Relaxed surfaces of Cu2NbCsSe2S2 (Cc)

Miller indices refer to the conventional cell with roughly a = 5.6 Å, b = 19.2 Å, c = 7.7 Å, beta = 89.6°. A slab's termination, or an adsorbate's site, needn't be the most stable one. Unless it was free, the lattice is the bulk crystal's, which may come from another functional.

A (010) slab (4 Cs, 8 Cu, 4 Nb, 8 S and 8 Se atoms), relaxed in r2SCAN+rVV10:
32
Lattice="5.6116 0 0 -0.058 7.6735 0 0 0 33.6697" pbc="T T F"
S 3.951 5.703 8.177
Cs 3.974 1.997 8.544
Nb 5.373 5.751 9.945
Se 1.242 0.058 10.005
Cu 2.57 5.704 10.003
S 1.138 3.897 10.053
Cu 5.527 3.839 11.996
Se 4.002 5.749 11.99
Cu 5.498 7.673 12.048
Se 4.022 1.912 12.062
S 1.165 0.068 13.998
Cu 2.594 1.872 14.047
Se 1.212 3.89 14.046
Nb 5.405 1.917 14.085
Cs 3.981 5.824 15.626
S 3.986 1.88 15.872
S 1.152 5.717 17.798
Cs 1.205 1.987 18.044
Se 4.047 0.053 19.624
Cu 5.37 5.709 19.623
Nb 2.57 5.754 19.585
S 3.942 3.904 19.671
Cu 2.721 3.836 21.622
Se 1.188 5.749 21.607
Cu 2.75 0.002 21.674
Se 1.226 1.912 21.68
S 3.972 0.06 23.617
Nb 2.597 1.915 23.725
Cu 5.405 1.867 23.667
Se 4.018 3.895 23.664
Cs 1.14 5.834 25.126
S 1.174 1.866 25.493

A (021) slab (8 Cs, 16 Cu, 8 Nb, 16 S and 16 Se atoms), relaxed in r2SCAN+rVV10 with the first 20 atoms held:
64
Lattice="11.2232 0 0 2.7479 12.3029 0 0 0 28.376" pbc="T T F"
Se 1.212 0.853 12.471
Se 6.823 0.853 12.471
Se 3.997 3.598 12.65
Se 9.608 3.598 12.65
Se 6.794 6.392 12.96
Se 12.406 6.392 12.96
Cs 3.949 8.85 13.477
Cs 9.56 8.85 13.477
Cu 5.496 4.756 14.188
Cu 11.108 4.756 14.188
Cs 3.978 0.812 14.982
Cs 9.589 0.812 14.982
S 1.105 3.283 15.46
S 6.717 3.283 15.46
Se 3.968 5.958 15.676
Se 9.579 5.958 15.676
S 6.688 8.767 15.992
S 12.299 8.767 15.992
S 3.894 11.353 16.252
S 9.506 11.353 16.252
Cu 0.012 0.035 8.466
Cs 6.788 8.377 9.307
Cs 12.343 8.353 9.293
S 3.958 10.791 9.44
Se 4.106 1.118 9.591
S 9.572 10.606 9.639
Se 9.619 1.178 9.65
S 1.138 3.974 10.007
S 6.734 3.987 9.999
S 3.941 6.615 10.303
S 9.556 6.578 10.281
Nb 8.176 11.882 10.921
Cu 5.372 11.983 10.87
Cu 10.969 11.839 10.96
Nb 13.775 11.892 10.995
Cu 5.504 2.395 11.119
Cu 11.136 2.401 11.142
Cu 2.559 5.127 11.396
Cu 8.166 5.118 11.386
Nb 5.365 5.187 11.386
Nb 10.982 5.183 11.386
S 12.392 10.51 12.144
S 6.71 10.563 12.1
Cu 2.53 4.389 16.888
Cu 8.141 4.396 16.875
Nb 5.342 4.379 16.954
Nb 10.954 4.392 16.954
Cu 5.481 7.196 17.151
Cu 11.063 7.214 17.169
Cu 2.5 9.943 17.382
Cu 8.14 9.865 17.382
Nb 5.309 9.966 17.367
Nb 10.935 9.98 17.43
S 3.923 2.911 17.981
S 9.529 2.937 17.987
Se 6.769 5.625 18.471
Se 12.376 5.626 18.475
Se 3.902 8.334 18.654
Se 9.582 8.417 18.682
Se 12.355 11.246 18.911
Se 6.749 11.151 19.03
Cs 1.119 1.303 19.104
Cs 6.8 1.268 19.088
Cu 5.434 9.49 19.919

A (110) slab (4 Cs, 8 Cu, 4 Nb, 8 S and 8 Se atoms), relaxed in r2SCAN+rVV10 with the first 11 atoms held:
32
Lattice="7.6737 0 0 0.0212 10.0176 0 0 0 27.4588" pbc="T T F"
S 0.017 0.001 12.487
Se 3.838 0.012 12.571
Cu 5.668 5.788 12.757
S 5.67 3.644 13.577
Cs 1.939 3.853 13.666
Cu 1.831 9.643 13.882
Se 1.854 7.335 14.7
Se 5.691 7.294 14.688
Nb 5.692 4.959 15.441
Cs 5.754 0.768 15.688
S 1.812 0.992 15.726
S 5.726 5.096 8.291
Cs 1.941 5.389 8.435
Se 5.743 8.804 9.294
Se 1.904 8.901 9.334
Nb 5.737 6.492 10.034
Cs 5.763 2.249 10.322
S 1.867 2.573 10.422
Cu 3.821 8.417 10.746
Cu 7.647 8.481 10.769
Nb 1.877 0.46 11.17
S 3.87 6.207 11.402
Se 0.024 6.157 11.482
Cu 3.766 6.871 16.134
Cu 7.604 6.911 16.145
Nb 1.855 8.921 16.571
S 3.782 4.664 16.792
Se 7.651 4.605 16.962
S 7.616 8.427 17.868
Cu 5.598 4.622 18
Se 3.816 8.382 18.042
Cu 1.76 7.831 18.914

A (120) slab (10 Cs, 20 Cu, 10 Nb, 20 S and 20 Se atoms), relaxed in r2SCAN+rVV10 with the first 52 atoms held:
80
Lattice="7.6737 0 0 0.0848 22.2682 0 0 0 32.6672" pbc="T T F"
Se 5.691 4.838 12.575
Se 1.854 4.874 12.596
Nb 5.692 2.39 12.74
Cu 5.689 13.564 12.76
S 5.691 11.285 13.037
Cs 1.96 11.466 13.173
S 7.733 17.733 13.521
Se 3.881 17.725 13.606
Cu 3.767 4.065 13.877
Cu 7.604 4.121 13.91
Se 7.654 1.7 14.001
S 3.833 1.769 13.952
Cs 5.776 7.984 14.39
S 1.833 8.192 14.481
Nb 1.855 5.935 14.808
Cu 1.852 17.031 14.784
Se 1.875 14.594 15.02
Se 5.712 14.558 14.998
Cu 5.625 1.016 15.184
Nb 5.713 12.11 15.163
S 5.712 21.005 15.46
Cs 1.981 21.186 15.597
S 7.67 5.185 15.945
Se 3.817 5.176 16.029
Cu 3.788 13.785 16.3
Cu 7.625 13.841 16.333
Se 7.675 11.42 16.424
S 3.854 11.489 16.375
Cs 5.797 17.704 16.813
S 1.854 17.912 16.904
Cu 1.789 4.483 17.207
Nb 1.876 15.655 17.232
Se 1.811 2.046 17.443
Se 5.648 2.01 17.422
Cu 5.647 10.736 17.607
Nb 5.734 21.83 17.587
S 5.649 8.457 17.883
Cs 1.918 8.638 18.02
S 7.691 14.905 18.368
Se 3.838 14.896 18.452
Cu 3.724 1.237 18.723
Cu 7.561 1.293 18.756
Se 7.696 21.14 18.847
S 3.875 21.21 18.798
Cs 5.733 5.156 19.236
S 1.791 5.364 19.327
Cu 1.81 14.203 19.63
Nb 1.813 3.106 19.655
Se 5.669 11.73 19.845
Se 1.833 11.766 19.866
Nb 5.671 9.282 20.01
Cu 5.668 20.456 20.03
S 5.739 13.913 8.277
Cs 1.974 14.253 8.536
Se 5.767 17.304 10.103
Se 1.927 17.43 10.189
Nb 5.76 14.867 10.281
S 5.676 1.459 10.709
Cs 1.903 1.666 10.885
Cu 3.847 16.604 11.438
Cu 7.665 16.66 11.476
Se 7.725 14.236 11.621
S 3.889 14.304 11.555
Cs 5.805 20.426 11.954
S 1.908 20.737 12.153
Nb 1.92 18.504 12.366
S 7.579 2.313 20.798
Se 3.775 2.226 20.941
Cu 3.741 10.965 21.147
Cu 7.585 11.008 21.171
S 3.766 8.668 21.25
Se 7.625 8.577 21.405
Cs 5.776 14.846 21.486
Cu 1.724 1.474 21.658
S 1.836 15.086 21.751
Nb 1.838 12.854 22.067
Cu 5.575 8.335 22.421
S 7.595 12.071 23.202
Se 3.79 11.962 23.364
Cu 1.73 11.216 24.072

A (130) slab (6 Cs, 12 Cu, 6 Nb, 12 S and 12 Se atoms), relaxed in r2SCAN+rVV10 with the first 26 atoms held:
48
Lattice="7.6737 0 0 0.0636 12.78 0 0 0 31.8526" pbc="T T F"
Cs 1.96 9.107 12.581
Cu 5.689 11.244 12.573
Nb 1.855 3.365 13.137
Cs 5.776 5.457 13.115
S 1.833 5.644 13.244
S 7.67 2.414 14.111
Se 3.817 2.389 14.192
Nb 5.713 9.362 14.657
Se 1.875 11.828 14.987
Se 5.712 11.796 14.959
Cu 1.789 1.485 15.218
S 3.854 8.522 15.729
Se 7.675 8.445 15.764
Cu 3.788 10.79 16.091
Cu 7.625 10.839 16.134
S 5.649 5.259 16.635
Cs 1.918 5.411 16.804
Cu 5.647 7.549 16.796
Cs 5.733 1.761 17.338
Nb 1.876 12.449 17.36
S 1.791 1.948 17.466
S 7.691 11.498 18.334
Se 3.838 11.474 18.415
Nb 5.671 5.666 18.879
Se 1.833 8.132 19.209
Se 5.669 8.1 19.182
S 5.74 12.47 8.238
Cs 1.974 12.707 8.559
Nb 5.696 0.226 10.392
Se 5.703 2.652 10.706
Se 1.864 2.719 10.8
S 3.891 12.193 11.527
Se 7.724 12.113 11.58
Cu 3.784 1.689 11.86
Cu 7.601 1.737 11.907
S 5.686 8.949 12.43
Cu 1.813 10.579 19.455
S 3.765 4.83 19.983
Se 7.623 4.71 20.122
Cu 3.741 7.103 20.315
Cu 7.585 7.14 20.347
Cu 5.573 4.303 21.08
Cs 5.775 10.848 21.389
Nb 1.838 8.78 21.579
S 1.838 11.032 21.7
S 7.595 7.797 22.544
Se 3.789 7.656 22.682
Cu 1.729 6.79 23.232

A (021) slab (4 Cs, 8 Cu, 4 Nb, 8 S and 8 Se atoms), relaxed in r2SCAN+rVV10 with the first 12 atoms held:
32
Lattice="5.6116 0 0 2.7479 12.3029 0 0 0 27.582" pbc="T T F"
Se 6.765 5.639 11.677
Se 3.939 8.384 11.856
Se 6.736 11.178 12.166
Cs 1.143 1.333 12.683
Cu 5.438 9.542 13.394
Cs 3.92 5.598 14.188
S 6.659 8.069 14.666
Se 3.91 10.744 14.882
S 3.882 1.25 15.198
S 1.088 3.836 15.458
Cu 2.478 9.17 16.094
Nb 5.286 9.164 16.158
Cs 3.949 0.912 8.485
Se 4.013 5.773 8.868
S 1.159 3.001 8.975
S 6.672 8.735 9.216
S 3.882 11.339 9.476
Cu 2.583 4.318 10.216
Nb 5.373 4.295 10.219
Cu 5.418 7.141 10.309
Cu 2.493 9.889 10.587
Nb 5.31 9.954 10.58
S 3.963 3.009 11.512
Cu 5.428 11.977 16.349
Nb 2.5 2.444 16.573
Cu 5.31 2.39 16.603
S 3.865 7.7 17.201
Se 6.714 10.413 17.686
Se 1.101 0.803 17.872
Cs 6.712 6.128 18.243
Se 3.936 3.643 18.251
Cu 2.61 1.988 19.134

A (150) slab (8 Cs, 16 Cu, 8 Nb, 16 S and 16 Se atoms), relaxed in r2SCAN+rVV10 with the first 34 atoms held:
64
Lattice="7.6737 0 0 0.1059 17.0083 0 0 0 33.1069" pbc="T T F"
Nb 5.713 5.247 13.638
Nb 1.919 12.196 13.85
Cs 5.839 14.227 14.348
S 5.649 0.782 14.536
Se 7.675 4.085 14.483
S 3.854 4.168 14.468
Se 5.712 7.531 14.535
S 1.897 14.377 14.519
Se 1.875 7.554 14.57
Se 3.881 10.989 14.63
S 7.733 11.033 14.557
Cs 1.918 0.887 14.737
Cu 5.647 2.96 15.26
Cu 3.788 6.275 15.382
Cu 7.625 6.312 15.435
Cu 1.852 9.859 15.399
Nb 5.671 0.619 16.811
Nb 1.876 7.568 17.023
Cs 5.797 9.599 17.521
S 3.917 16.548 17.641
Se 1.833 2.926 17.743
Se 5.669 2.902 17.708
S 7.691 6.404 17.73
S 1.854 9.749 17.692
S 5.712 13.162 17.708
Se 7.739 16.465 17.656
Se 3.838 6.36 17.802
Cs 1.981 13.267 17.91
Cu 5.71 15.34 18.433
Cu 3.746 1.647 18.554
Cu 7.582 1.684 18.608
Cu 1.81 5.23 18.571
Nb 5.734 12.999 19.984
Nb 1.834 2.939 20.196
S 5.732 9.857 8.189
Cs 1.971 10.026 8.571
Nb 5.754 9.84 10.41
Se 7.715 8.685 11.337
S 3.888 8.772 11.309
Se 5.762 12.114 11.317
S 5.679 5.392 11.381
Se 1.925 12.156 11.425
Cs 1.976 5.633 11.605
Cu 5.681 7.569 12.078
Cu 3.845 10.893 12.197
Cu 7.66 10.93 12.254
Cs 5.777 4.983 20.504
S 3.83 11.917 20.846
S 7.643 1.76 20.908
S 1.801 5.103 20.861
Se 7.688 11.77 20.949
Se 1.898 15.315 20.933
Se 5.732 15.276 20.876
Se 3.81 1.728 20.976
Cu 3.803 14.033 21.739
Cu 1.778 0.614 21.771
Cu 5.638 11.132 21.777
Cu 7.649 14.064 21.778
Nb 1.902 15.348 23.385
Cs 5.726 0.362 23.721
S 1.8 0.494 24.06
S 7.659 14.153 24.07
Se 3.852 13.981 24.169
Cu 1.792 12.999 24.476

A (24-1) slab (10 Cs, 20 Cu, 10 Nb, 20 S and 20 Se atoms), relaxed in r2SCAN+rVV10 with the first 42 atoms held:
80
Lattice="12.606 0 0 -4.5126 14.2418 0 0 0 30.725" pbc="T T F"
Cu 4.594 3.947 12.536
Nb 8.579 11.055 12.53
Se 9.063 2.823 12.794
S 2.889 5.46 12.803
S 3.124 10.601 13.024
Cu -1.349 11.667 13.034
S -3.144 13.097 13.128
Cu 9.986 5.029 13.309
Nb 1.433 12.098 13.346
Se 8.138 6.618 13.543
S 2.202 14.205 13.872
Cs 0.662 2.476 14.118
Cs 0.552 7.812 14.123
Cu 8.978 8.816 14.219
Se 7.099 10.342 14.323
Se 5.777 3.814 14.676
Nb 3.921 5.41 14.837
Cu 8.029 12.543 14.843
Se -0.108 11.42 15.101
S 6.324 14.057 15.11
S -1.534 4.956 15.331
Cu 6.599 6.022 15.341
S 4.804 7.452 15.434
Cu 0.815 13.625 15.615
Nb 9.38 6.453 15.652
Se 3.48 0.973 15.85
S -2.456 8.561 16.178
Cs 8.5 2.167 16.429
Cs 4.097 11.073 16.425
Cu 4.32 3.171 16.525
Se 2.44 4.697 16.63
Se -3.394 12.411 16.983
Cu 3.371 6.898 17.149
Nb 7.356 14.006 17.144
Se 7.84 5.775 17.407
S 1.666 8.412 17.416
Cu 1.941 0.377 17.647
S 1.901 13.553 17.637
S 0.145 1.807 17.741
Cu 8.763 7.98 17.922
Nb 4.722 0.808 17.959
Se 6.915 9.57 18.156
S 3.871 2.391 8.321
Se 9.182 4.239 9.064
Cs 1.729 4.645 9.64
Cs -2.61 13.848 9.645
Se 7.018 0.989 10.073
Nb 5.087 2.463 10.188
Cu 10.029 6 10.283
S -0.485 1.995 10.599
S 7.479 11.173 10.588
Cu 7.754 3.241 10.763
S 5.887 4.577 10.777
Nb 10.56 3.544 11.011
Se 0.196 12.292 11.271
S -1.03 5.565 11.757
Cs 5.378 8.221 11.832
Cs 5.142 13.5 11.818
Cu 5.579 0.247 11.9
Se 3.675 1.748 12.071
Se -2.19 9.452 12.363
S 5.539 2.961 18.432
Cs -0.454 5.691 18.591
Cs -0.644 10.781 18.724
Cu 7.743 11.765 18.82
Se 5.873 13.319 19.041
Se 4.466 6.703 19.337
Cu 11.646 0.955 19.429
Nb 2.683 8.331 19.459
Se 3.085 0.297 19.791
Cu 3.943 2.443 19.818
S 9.88 7.961 19.924
Cu 5.374 8.892 19.924
S 3.648 10.42 19.984
Nb 8.159 9.375 20.263
S 8.899 11.559 20.786
Se 1.061 7.881 21.263
Cu 2.28 9.786 21.554
Se 6.539 8.759 22.053
Cu 7.297 10.927 22.134

A (001) slab (4 Cs, 8 Cu, 4 Nb, 8 S and 8 Se atoms), relaxed in r2SCAN+rVV10 with the first 13 atoms held:
32
Lattice="5.6116 0 0 -2.8058 9.6166 0 0 0 31.787" pbc="T T F"
S 1.117 5.78 13.918
Cu -0.27 7.609 13.905
Se 1.162 9.596 13.939
Cs 3.949 3.611 14.024
Nb 2.538 7.565 13.951
Cu 5.467 0.033 15.863
S 1.076 1.977 15.939
Se -1.652 7.604 15.924
Cu 2.507 2.007 17.742
Se 3.939 0.021 17.776
Nb -0.297 2.052 17.788
S 3.894 3.837 17.755
Cs 1.114 6.006 17.861
Cu -0.067 0.315 8.304
S 1.131 2.131 8.268
Se 1.188 9.614 9.986
Cu 2.543 2.016 10.075
Nb -0.258 2.119 10.164
S 3.903 3.863 10.256
Cs 1.107 5.992 10.418
Cu 2.651 9.562 11.987
Se 1.185 1.958 12.102
S -1.706 7.635 12.077
S -1.719 7.682 19.657
Cu 2.603 9.588 19.744
Se 1.121 2.005 19.752
S 1.155 5.664 21.264
Cu -0.253 7.475 21.434
Nb 2.563 7.447 21.549
Cs 3.981 3.59 21.737
Se 1.174 9.451 21.705
Se -1.597 7.123 23.406

A (111) slab (6 Cs, 12 Cu, 6 Nb, 12 S and 12 Se atoms), relaxed in r2SCAN+rVV10 with the first 22 atoms held:
48
Lattice="9.4724 0 0 -1.6451 9.8816 0 0 0 30.5614" pbc="T T F"
S 5.473 7.227 12.522
Cu 7.773 7.174 12.614
S 3.861 3.246 12.833
S 8.597 5.137 13.28
Nb 4.72 1.249 13.523
Se 7.152 1.211 13.51
Se -0.832 8.845 14.18
Cu 1.606 8.877 14.277
Nb -0.016 6.614 14.791
Se 2.415 6.654 14.796
Cs 0.87 2.513 14.953
Cs 5.607 4.844 15.504
S 4.027 0.671 15.644
Cu 6.327 0.677 15.75
Se 5.549 8.363 16.402
Cu 7.987 8.291 16.474
S -0.709 6.181 16.946
Cu 1.591 6.129 17.038
S 7.151 2.2 17.257
S 2.414 4.092 17.704
Se 0.969 0.166 17.934
Nb 8.01 0.203 17.947
Cu 4.591 8.278 8.438
S 5.191 6.236 8.836
Se 7.057 0.105 9.776
Cu -0.021 0.134 10.326
Nb 6.18 7.682 10.381
Se -0.865 7.791 10.396
Cs 7.157 3.558 10.621
S 0.852 2.086 10.682
Cs 2.112 5.576 11.087
Cu 2.727 1.68 11.677
Se 2.213 9.431 11.964
Cu 4.677 9.331 12.056
Se 2.434 7.808 18.611
Cu 4.897 7.807 18.705
Nb 3.239 5.568 19.266
Se 5.648 5.577 19.271
Cs 4.186 1.502 19.372
Cs -0.543 3.869 19.761
S 5.665 9.515 20.06
Cu -1.491 9.491 20.166
Cu 1.618 7.233 20.864
Se -0.801 7.331 21.007
S 2.369 5.114 21.309
S 1.119 1.123 21.573
Se 2.465 8.925 22.36
Nb 0.127 9.044 22.387

A (13-1) slab (6 Cs, 12 Cu, 6 Nb, 12 S and 12 Se atoms), relaxed in r2SCAN+rVV10 with the first 24 atoms held:
48
Lattice="9.5408 0 0 -4.5387 11.7606 0 0 0 28.1264" pbc="T T F"
S 2.253 8.803 11.881
Cu 3.067 10.945 12.015
Se -4.029 10.891 12.084
Se 3.679 1.468 12.295
Cu 1.233 1.424 12.378
Cu 4.503 3.767 12.481
Cs 0.655 5.682 12.546
Se 6.947 3.72 12.555
Cs 5.426 7.64 13.924
Nb 1.435 9.593 13.858
S -0.868 9.651 13.906
Se 6.782 0.135 14.116
Cu 4.336 0.072 14.186
S 0.568 2.423 14.337
Nb 2.871 2.488 14.375
S 3.689 4.616 14.452
S -1.082 6.205 15.571
Cu -0.268 8.347 15.706
Se 2.177 8.293 15.774
Se 5.346 10.63 15.986
Cu 2.9 10.587 16.068
Se 3.613 1.122 16.246
Cu 1.168 1.169 16.171
Cs 6.861 3.084 16.236
S -3.781 11.258 8.309
Se 6.612 3.744 8.583
Cs 4.208 8.331 9.073
Cu 4.412 3.8 9.257
Nb 9.357 0.413 10.111
S 7.029 0.375 10.154
Cs -0.839 10.288 10.271
Se 0.513 2.729 10.419
Cu 7.573 2.578 10.49
Nb 6.222 5.058 10.655
S -2.373 7.092 10.673
S 3.852 5.207 10.824
Cs 1.893 5.063 17.453
Nb -1.879 6.984 17.562
S 5.285 7.052 17.572
Cu -3.512 9.225 17.867
Se -1.064 9.232 17.854
S 2.191 11.603 17.972
S 0.314 2.018 18.123
Nb 4.546 11.655 18.069
Cu 6.044 5.922 19.275
Se -1.261 5.509 19.434
Cu 2.927 10.164 19.435
Se 5.173 10.142 19.949
